Relaxed structures from a DFT study of these cases:
- pentanenitrile adsorbed on bare W(110)
- the reaction BuCN → C5H8N* + H* (by C-H scission; BuCN = pentanenitrile) on bare W(110)

They can include metastable forms and reference structures, such as a clean host or a free molecule. Learned potentials proposed many of the starting structures, and made any amorphous part.

A slab (C5H9NW64), relaxed in r2SCAN+rVV10 with the first 32 atoms held:
79
Lattice="10.9511 0 0 -3.6504 10.3248 0 0 0 27.5" pbc="T T F"
W 0.913 1.291 6
W 3.65 1.291 6
W 6.388 1.291 6
W 9.126 1.291 6
W 0 3.872 6
W 2.738 3.872 6
W 5.476 3.872 6
W 8.213 3.872 6
W -0.913 6.453 6
W 1.825 6.453 6
W 4.563 6.453 6
W 7.301 6.453 6
W -1.825 9.034 6
W 0.913 9.034 6
W 3.65 9.034 6
W 6.388 9.034 6
W 0 0 8.235
W 2.738 0 8.235
W 5.476 0 8.235
W 8.213 0 8.235
W -0.913 2.581 8.235
W 1.825 2.581 8.235
W 4.563 2.581 8.235
W 7.301 2.581 8.235
W -1.825 5.162 8.235
W 0.913 5.162 8.235
W 3.65 5.162 8.235
W 6.388 5.162 8.235
W -2.738 7.744 8.235
W 0 7.744 8.235
W 2.738 7.744 8.235
W 5.476 7.744 8.235
W 0.914 1.289 10.485
W 3.655 1.287 10.482
W 6.388 1.289 10.474
W 9.124 1.292 10.481
W -0.002 3.873 10.48
W 2.729 3.856 10.455
W 5.469 3.875 10.489
W 8.21 3.874 10.475
W 1.83 6.449 10.489
W -0.912 6.455 10.474
W 4.564 6.452 10.486
W 7.296 6.458 10.491
W -1.82 9.033 10.482
W 0.917 9.031 10.475
W 3.658 9.03 10.491
W 6.4 9.046 10.459
W 2.736 0.002 12.646
W 8.212 0.02 12.631
W -0.908 2.579 12.642
W 1.833 2.59 12.63
W 4.574 2.56 12.64
W 7.294 2.587 12.639
W 0.892 5.158 12.628
W 9.12 5.168 12.639
W -2.713 7.741 12.64
W 0.004 7.74 12.645
W 1.832 10.323 12.645
W 7.294 10.312 12.633
W 3.635 5.124 12.664
W 6.405 5.155 12.694
W 2.698 7.772 12.703
W 5.506 7.765 12.678
N 3.991 6.865 13.943
C 5.08 6.058 14.2
H 2.704 5.139 15.37
H 4.759 3.683 15.591
C 5.443 5.718 15.634
H 6.502 5.441 15.666
H 2.46 2.8 16.167
C 4.61 4.573 16.219
H 5.331 6.629 16.234
C 3.119 4.852 16.346
C 2.354 3.642 16.859
H 1.288 3.856 16.958
H 2.96 5.719 16.998
H 5.019 4.322 17.204
H 2.728 3.319 17.833

A slab (C5H9NW64), relaxed in r2SCAN+rVV10 with the first 32 atoms held:
79
Lattice="10.9511 0 0 -3.6504 10.3248 0 0 0 27.5" pbc="T T F"
W 0.913 1.291 6
W 3.65 1.291 6
W 6.388 1.291 6
W 9.126 1.291 6
W 0 3.872 6
W 2.738 3.872 6
W 5.476 3.872 6
W 8.213 3.872 6
W -0.913 6.453 6
W 1.825 6.453 6
W 4.563 6.453 6
W 7.301 6.453 6
W -1.825 9.034 6
W 0.913 9.034 6
W 3.65 9.034 6
W 6.388 9.034 6
W 0 0 8.235
W 2.738 0 8.235
W 5.476 0 8.235
W 8.213 0 8.235
W -0.913 2.581 8.235
W 1.825 2.581 8.235
W 4.563 2.581 8.235
W 7.301 2.581 8.235
W -1.825 5.162 8.235
W 0.913 5.162 8.235
W 3.65 5.162 8.235
W 6.388 5.162 8.235
W -2.738 7.744 8.235
W 0 7.744 8.235
W 2.738 7.744 8.235
W 5.476 7.744 8.235
W 0.912 1.293 10.485
W 3.653 1.288 10.478
W 6.389 1.291 10.474
W 9.123 1.295 10.482
W -0.006 3.874 10.48
W 2.728 3.86 10.457
W 5.468 3.876 10.49
W 8.209 3.875 10.474
W 1.83 6.447 10.49
W -0.913 6.452 10.473
W 4.56 6.452 10.49
W 7.295 6.458 10.49
W -1.823 9.033 10.48
W 0.917 9.031 10.475
W 3.656 9.031 10.491
W 6.397 9.05 10.457
W 2.735 0.001 12.642
W 8.203 0.024 12.639
W -0.911 2.579 12.645
W 1.83 2.589 12.624
W 4.564 2.558 12.626
W 7.295 2.583 12.645
W 0.882 5.163 12.635
W 9.119 5.167 12.645
W 0.006 7.737 12.639
W -2.717 7.75 12.629
W 1.833 10.319 12.641
W 7.292 10.316 12.634
W 3.615 5.135 12.685
W 6.43 5.133 12.703
W 2.724 7.753 12.699
W 5.492 7.785 12.669
N 5.148 6.058 13.937
C 4.041 6.84 14.201
H 3.067 4.478 15.163
C 3.707 7.132 15.654
H 2.687 7.532 15.712
H 4.375 7.935 15.986
C 2.924 4.767 16.219
H 1.883 5.106 16.283
H 4.901 5.561 16.499
C 3.865 5.911 16.561
H 2.474 2.722 16.785
H 4.17 3.169 16.975
C 3.145 3.532 17.077
H 3.7 6.225 17.597
H 2.97 3.75 18.133

A slab (C5H9NW64), relaxed in r2SCAN+rVV10 with the first 32 atoms held:
79
Lattice="10.9511 0 0 -3.6504 10.3248 0 0 0 27.5" pbc="T T F"
W 0.913 1.291 6
W 3.65 1.291 6
W 6.388 1.291 6
W 9.126 1.291 6
W 0 3.872 6
W 2.738 3.872 6
W 5.476 3.872 6
W 8.213 3.872 6
W -0.913 6.453 6
W 1.825 6.453 6
W 4.563 6.453 6
W 7.301 6.453 6
W -1.825 9.034 6
W 0.913 9.034 6
W 3.65 9.034 6
W 6.388 9.034 6
W 0 0 8.235
W 2.738 0 8.235
W 5.476 0 8.235
W 8.213 0 8.235
W -0.913 2.581 8.235
W 1.825 2.581 8.235
W 4.563 2.581 8.235
W 7.301 2.581 8.235
W -1.825 5.162 8.235
W 0.913 5.162 8.235
W 3.65 5.162 8.235
W 6.388 5.162 8.235
W -2.738 7.744 8.235
W 0 7.744 8.235
W 2.738 7.744 8.235
W 5.476 7.744 8.235
W 0.913 1.289 10.486
W 3.655 1.288 10.483
W 6.386 1.29 10.475
W 9.124 1.291 10.479
W -0.002 3.874 10.479
W 2.729 3.855 10.453
W 5.469 3.874 10.489
W 8.211 3.874 10.474
W 1.83 6.45 10.487
W -0.912 6.455 10.475
W 4.565 6.453 10.484
W 7.296 6.457 10.493
W -1.82 9.034 10.484
W 0.917 9.032 10.476
W 3.659 9.03 10.49
W 6.399 9.045 10.462
W 2.733 0.001 12.645
W 8.213 0.017 12.632
W -0.908 2.578 12.643
W 1.827 2.589 12.625
W 7.302 2.588 12.634
W 3.633 5.134 12.649
W -1.826 5.169 12.639
W 0.895 5.157 12.628
W -2.712 7.743 12.643
W 0.007 7.739 12.645
W 1.832 10.321 12.642
W 7.293 10.311 12.635
W 4.579 2.565 12.655
W 6.411 5.159 12.694
W 2.698 7.773 12.705
W 5.504 7.764 12.682
N 3.989 6.845 13.941
C 5.082 6.035 14.194
H 4.581 3.163 14.915
C 5.397 5.703 15.64
H 6.379 5.221 15.699
H 3.335 5.128 15.95
C 4.506 3.316 16.015
H 2.419 2.761 16.076
H 5.476 6.654 16.179
H 3.525 1.412 16.343
C 4.329 4.805 16.285
H 5.469 2.976 16.41
C 3.363 2.471 16.547
H 4.349 4.96 17.369
H 3.254 2.6 17.626

A slab (C5H9NW64), relaxed in r2SCAN+rVV10 with the first 32 atoms held:
79
Lattice="10.9511 0 0 -3.6504 10.3248 0 0 0 27.5" pbc="T T F"
W 0.913 1.291 6
W 3.65 1.291 6
W 6.388 1.291 6
W 9.126 1.291 6
W 0 3.872 6
W 2.738 3.872 6
W 5.476 3.872 6
W 8.213 3.872 6
W -0.913 6.453 6
W 1.825 6.453 6
W 4.563 6.453 6
W 7.301 6.453 6
W -1.825 9.034 6
W 0.913 9.034 6
W 3.65 9.034 6
W 6.388 9.034 6
W 0 0 8.235
W 2.738 0 8.235
W 5.476 0 8.235
W 8.213 0 8.235
W -0.913 2.581 8.235
W 1.825 2.581 8.235
W 4.563 2.581 8.235
W 7.301 2.581 8.235
W -1.825 5.162 8.235
W 0.913 5.162 8.235
W 3.65 5.162 8.235
W 6.388 5.162 8.235
W -2.738 7.744 8.235
W 0 7.744 8.235
W 2.738 7.744 8.235
W 5.476 7.744 8.235
W 0.912 1.29 10.474
W 3.648 1.293 10.478
W 6.389 1.289 10.485
W 9.129 1.286 10.482
W -0.006 3.875 10.491
W 2.734 3.875 10.475
W 5.474 3.873 10.48
W 8.206 3.857 10.458
W 7.307 6.447 10.49
W -0.911 6.454 10.49
W 1.82 6.46 10.492
W 4.564 6.454 10.474
W -1.818 9.03 10.489
W 0.924 9.046 10.458
W 3.655 9.031 10.482
W 6.393 9.031 10.474
W 2.737 0.022 12.626
W 8.211 0.004 12.644
W -0.904 2.557 12.64
W 1.817 2.586 12.64
W 4.565 2.58 12.643
W 7.31 2.591 12.634
W 3.645 5.165 12.637
W 6.368 5.156 12.631
W 2.766 7.741 12.645
W 5.485 7.738 12.641
W -3.645 10.323 12.645
W 1.82 10.318 12.625
W 9.11 5.123 12.671
W 0.926 5.152 12.696
W 0.03 7.77 12.679
W 8.173 7.773 12.705
N -1.501 6.849 13.946
C -0.385 6.076 14.199
H 0.321 8.592 15.295
H 2.413 7.209 15.408
C -0.029 5.759 15.64
H 0.993 5.361 15.671
H -0.681 4.939 15.964
H 2.698 8.842 16.013
C 2.148 7.919 16.205
C 0.65 8.171 16.259
C -0.192 6.945 16.594
H -1.248 7.229 16.61
H 0.435 8.952 16.994
H 2.518 7.494 17.143
H 0.057 6.597 17.602

A slab (C5H9NW64), relaxed in r2SCAN+rVV10 with the first 32 atoms held:
79
Lattice="10.9511 0 0 -3.6504 10.3248 0 0 0 27.5" pbc="T T F"
W 0.913 1.291 6
W 3.65 1.291 6
W 6.388 1.291 6
W 9.126 1.291 6
W 0 3.872 6
W 2.738 3.872 6
W 5.476 3.872 6
W 8.213 3.872 6
W -0.913 6.453 6
W 1.825 6.453 6
W 4.563 6.453 6
W 7.301 6.453 6
W -1.825 9.034 6
W 0.913 9.034 6
W 3.65 9.034 6
W 6.388 9.034 6
W 0 0 8.235
W 2.738 0 8.235
W 5.476 0 8.235
W 8.213 0 8.235
W -0.913 2.581 8.235
W 1.825 2.581 8.235
W 4.563 2.581 8.235
W 7.301 2.581 8.235
W -1.825 5.162 8.235
W 0.913 5.162 8.235
W 3.65 5.162 8.235
W 6.388 5.162 8.235
W -2.738 7.744 8.235
W 0 7.744 8.235
W 2.738 7.744 8.235
W 5.476 7.744 8.235
W 0.912 1.291 10.485
W 3.652 1.289 10.48
W 6.389 1.292 10.475
W 9.123 1.294 10.481
W -0.005 3.873 10.482
W 2.726 3.859 10.458
W 5.468 3.875 10.49
W 8.21 3.875 10.475
W 1.829 6.448 10.49
W -0.913 6.452 10.474
W 4.562 6.454 10.486
W 7.295 6.458 10.49
W -1.823 9.032 10.479
W 0.916 9.032 10.475
W 3.657 9.031 10.49
W 6.396 9.049 10.457
W 2.734 0.003 12.642
W 8.202 0.023 12.64
W -0.909 2.578 12.646
W 1.832 2.593 12.632
W 4.565 2.562 12.631
W 7.295 2.583 12.645
W 0.887 5.164 12.639
W 9.122 5.167 12.644
W -2.719 7.749 12.63
W 0.004 7.739 12.639
W 1.832 10.322 12.64
W 7.292 10.314 12.631
W 3.619 5.138 12.672
W 6.428 5.134 12.704
W 2.721 7.754 12.697
W 5.49 7.781 12.67
N 5.139 6.047 13.944
C 4.03 6.828 14.191
C 3.658 7.133 15.624
H 2.717 7.698 15.641
H 4.952 8.834 15.759
H 3.465 6.177 16.125
H 5.68 7.337 16.324
C 4.753 7.922 16.338
C 4.395 8.296 17.774
H 3.473 8.889 17.772
H 5.18 8.95 18.164
H 3.393 6.463 18.404
H 5.134 6.472 18.683
C 4.235 7.093 18.697
H 4.064 7.409 19.727

A slab (C5H9NW64), relaxed in r2SCAN+rVV10 with the first 32 atoms held:
79
Lattice="10.9511 0 0 -3.6504 10.3248 0 0 0 27.5" pbc="T T F"
W 0.913 1.291 6
W 3.65 1.291 6
W 6.388 1.291 6
W 9.126 1.291 6
W 0 3.872 6
W 2.738 3.872 6
W 5.476 3.872 6
W 8.213 3.872 6
W -0.913 6.453 6
W 1.825 6.453 6
W 4.563 6.453 6
W 7.301 6.453 6
W -1.825 9.034 6
W 0.913 9.034 6
W 3.65 9.034 6
W 6.388 9.034 6
W 0 0 8.235
W 2.738 0 8.235
W 5.476 0 8.235
W 8.213 0 8.235
W -0.913 2.581 8.235
W 1.825 2.581 8.235
W 4.563 2.581 8.235
W 7.301 2.581 8.235
W -1.825 5.162 8.235
W 0.913 5.162 8.235
W 3.65 5.162 8.235
W 6.388 5.162 8.235
W -2.738 7.744 8.235
W 0 7.744 8.235
W 2.738 7.744 8.235
W 5.476 7.744 8.235
W 0.91 1.292 10.474
W 3.65 1.292 10.48
W 6.382 1.277 10.462
W 9.12 1.293 10.493
W -0.004 3.877 10.489
W 2.738 3.874 10.475
W 5.482 3.866 10.49
W 8.214 3.869 10.484
W 4.567 6.449 10.475
W 7.306 6.449 10.487
W -0.9 6.467 10.453
W 1.829 6.45 10.483
W -1.828 9.035 10.478
W 0.914 9.034 10.485
W 3.653 9.029 10.484
W 6.387 9.033 10.475
W 5.486 0.01 12.635
W 10.944 -0.001 12.639
W 1.819 2.579 12.634
W 4.547 2.576 12.632
W -1.805 5.187 12.649
W 3.655 5.157 12.642
W -0.007 7.74 12.624
W 2.735 7.748 12.645
W 5.483 7.738 12.645
W -2.738 7.762 12.628
W -0.908 10.323 12.643
W 4.572 10.3 12.643
W 7.291 2.547 12.681
W -0.901 2.561 12.694
W 0.933 5.153 12.655
W 6.347 5.19 12.705
N 7.653 4.283 13.942
C 8.779 3.521 14.192
H 0.333 4.995 14.906
C 9.198 3.322 15.637
H 9.979 2.555 15.689
C 0.191 4.969 16.01
H -1.913 5.448 15.992
H 8.327 2.924 16.171
H -0.006 7.115 16.162
C -1.263 4.619 16.298
H 0.848 4.166 16.359
H 1.65 6.535 16.351
C 0.607 6.311 16.581
H -1.382 4.524 17.382
H 0.484 6.328 17.666
